Relaxed structures: Fm-3m Au(100) on P213 CoSi(100)

9 cells of Au(100) on 4 of CoSi(100), with [01-1] along [010]; the film is strained by +0.3% and +0.3% in the plane and −0.6% along its normal. The learned potential PET-MAD placed the film on the substrate, for up to three pairs of terminations. DFT then relaxed up to 6 Å on each side of the interface, with the rest of the substrate held and the rest of the film rigid, and the same atoms of each slab alone.

The interface (Au54Co48Si48), relaxed in r2SCAN+rVV10:
150
Lattice="8.7518 0 0 0 8.7518 0 0 0 38.4" pbc="T T F"
Si 2.671 2.561 7.235
Si 7.047 2.561 7.235
Si 2.671 6.937 7.235
Si 7.047 6.937 7.235
Co 0.473 1.757 7.301
Co 4.849 1.757 7.301
Co 0.473 6.132 7.301
Co 4.849 6.132 7.301
Si 0.418 3.941 7.877
Si 4.794 3.941 7.877
Si 0.418 8.317 7.877
Si 4.794 8.317 7.877
Co 2.644 0.418 8.11
Co 7.02 0.418 8.11
Co 2.644 4.793 8.11
Co 7.02 4.793 8.11
Si 3.968 1.772 9.377
Si 8.344 1.772 9.377
Co 1.739 2.651 9.389
Co 6.115 2.651 9.389
Si 3.968 6.148 9.377
Si 8.344 6.148 9.377
Co 1.739 7.027 9.389
Co 6.115 7.027 9.389
Si 1.769 0.405 10.191
Si 6.145 0.405 10.191
Si 1.769 4.781 10.191
Si 6.145 4.781 10.191
Co 3.916 3.902 10.271
Co 8.292 3.902 10.271
Co 3.916 8.278 10.271
Co 8.292 8.278 10.271
Co 0.455 1.722 11.523
Co 4.831 1.722 11.523
Co 0.455 6.098 11.523
Co 4.831 6.098 11.523
Si 2.596 2.591 11.563
Si 6.972 2.591 11.563
Si 2.596 6.967 11.563
Si 6.972 6.967 11.563
Co 2.644 0.456 12.423
Co 7.019 0.456 12.423
Si 0.41 3.966 12.378
Si 4.786 3.966 12.378
Co 2.644 4.832 12.423
Co 7.019 4.832 12.423
Si 0.41 8.342 12.378
Si 4.786 8.342 12.378
Si 3.966 1.778 13.746
Si 8.342 1.778 13.746
Co 1.732 2.644 13.7
Co 6.108 2.644 13.7
Si 3.966 6.154 13.746
Si 8.342 6.154 13.746
Co 1.732 7.019 13.7
Co 6.108 7.019 13.7
Si 1.782 0.402 14.561
Si 6.155 0.404 14.558
Co 3.92 3.919 14.616
Co 8.301 3.917 14.613
Si 1.785 4.785 14.567
Si 6.154 4.783 14.561
Co 3.918 8.29 14.61
Co 8.299 8.29 14.61
Co 0.468 1.712 15.88
Co 4.833 1.719 15.874
Si 2.603 2.592 15.939
Si 6.973 2.596 15.931
Co 0.465 6.088 15.896
Co 4.837 6.095 15.889
Si 6.983 6.97 15.942
Si 2.606 6.966 15.951
Co 2.623 0.454 16.801
Co 7 0.46 16.778
Si 0.413 3.95 16.751
Si 4.769 3.969 16.78
Co 2.644 4.832 16.811
Co 7.012 4.836 16.773
Si 0.4 8.324 16.758
Si 4.771 8.34 16.76
Co 6.08 2.626 18.044
Co 1.738 2.603 18.056
Co 1.722 6.978 18.075
Co 6.099 6.982 18.056
Si 3.959 1.792 18.163
Si 8.329 1.777 18.163
Si 3.964 6.146 18.215
Si 8.323 6.146 18.271
Co 8.249 3.907 18.841
Si 1.655 0.379 18.932
Si 6.074 0.397 18.895
Si 1.639 4.775 18.917
Si 6.121 4.79 18.897
Co 3.888 8.356 18.883
Co 8.243 8.36 18.87
Co 3.916 3.951 19.01
Au 2.757 1.847 20.612
Au 8.511 1.715 20.773
Au 5.662 1.935 20.758
Au 2.383 7.491 20.803
Au 5.526 7.57 20.794
Au 2.517 4.672 21.142
Au 5.427 4.713 21.164
Au 8.358 4.664 21.241
Au 8.344 7.442 21.193
Au 3.995 0.293 22.738
Au 1.147 0.293 22.924
Au 6.861 0.316 22.936
Au 1.099 3.073 23.001
Au 3.998 3.112 23.001
Au 3.977 6.224 23.027
Au 6.921 3.121 23.058
Au 1.128 6.125 23.149
Au 6.834 6.139 23.143
Au 2.554 1.696 25.026
Au 5.442 1.702 25.027
Au 8.382 1.692 25.046
Au 2.55 4.611 25.049
Au 5.426 4.627 25.06
Au 8.375 4.622 25.065
Au 2.547 7.606 25.062
Au 5.426 7.613 25.056
Au 8.362 7.584 25.052
Au 1.075 0.262 27.081
Au 3.993 0.262 27.081
Au 6.91 0.262 27.081
Au 1.075 3.179 27.081
Au 3.993 3.179 27.081
Au 6.91 3.179 27.081
Au 1.075 6.096 27.081
Au 3.993 6.096 27.081
Au 6.91 6.096 27.081
Au 2.529 1.711 29.134
Au 5.447 1.711 29.134
Au 8.364 1.711 29.134
Au 2.529 4.628 29.134
Au 5.447 4.628 29.134
Au 8.364 4.628 29.134
Au 2.529 7.546 29.134
Au 5.447 7.546 29.134
Au 8.364 7.546 29.134
Au 1.072 0.254 31.157
Au 3.99 0.254 31.157
Au 6.907 0.254 31.157
Au 1.072 3.171 31.157
Au 3.99 3.171 31.157
Au 6.907 3.171 31.157
Au 1.072 6.088 31.157
Au 3.99 6.088 31.157
Au 6.907 6.088 31.157

The strained slab of Fm-3m Au(100) alone (Au54), relaxed in r2SCAN+rVV10:
54
Lattice="8.7518 0 0 0 8.7518 0 0 0 24" pbc="T T F"
Au 2.56 1.706 7.007
Au 5.477 1.706 7.007
Au 8.395 1.706 7.007
Au 2.56 4.623 7.007
Au 5.478 4.623 7.007
Au 8.396 4.624 7.007
Au 2.559 7.54 7.006
Au 5.477 7.541 7.007
Au 8.395 7.54 7.007
Au 1.1 0.247 8.982
Au 4.017 0.247 8.981
Au 6.934 0.247 8.981
Au 1.1 3.164 8.981
Au 4.017 3.165 8.981
Au 6.935 3.165 8.981
Au 1.1 6.082 8.982
Au 4.017 6.082 8.981
Au 6.934 6.082 8.981
Au 2.556 1.706 11.001
Au 5.473 1.706 11
Au 8.39 1.706 11.001
Au 2.556 4.624 11.001
Au 5.473 4.624 11
Au 8.39 4.624 11.001
Au 2.556 7.541 11.001
Au 5.473 7.541 11
Au 8.39 7.541 11.001
Au 1.094 0.247 13.024
Au 4.012 0.247 13.024
Au 6.929 0.247 13.024
Au 1.094 3.164 13.024
Au 4.012 3.164 13.024
Au 6.929 3.164 13.024
Au 1.094 6.082 13.024
Au 4.012 6.082 13.024
Au 6.929 6.082 13.024
Au 2.548 1.696 15.078
Au 5.466 1.696 15.078
Au 8.383 1.696 15.078
Au 2.548 4.614 15.078
Au 5.466 4.614 15.078
Au 8.383 4.614 15.078
Au 2.548 7.531 15.078
Au 5.466 7.531 15.078
Au 8.383 7.531 15.078
Au 1.091 0.239 17.101
Au 4.009 0.239 17.101
Au 6.926 0.239 17.101
Au 1.091 3.156 17.101
Au 4.009 3.156 17.101
Au 6.926 3.156 17.101
Au 1.091 6.073 17.101
Au 4.009 6.073 17.101
Au 6.926 6.073 17.101
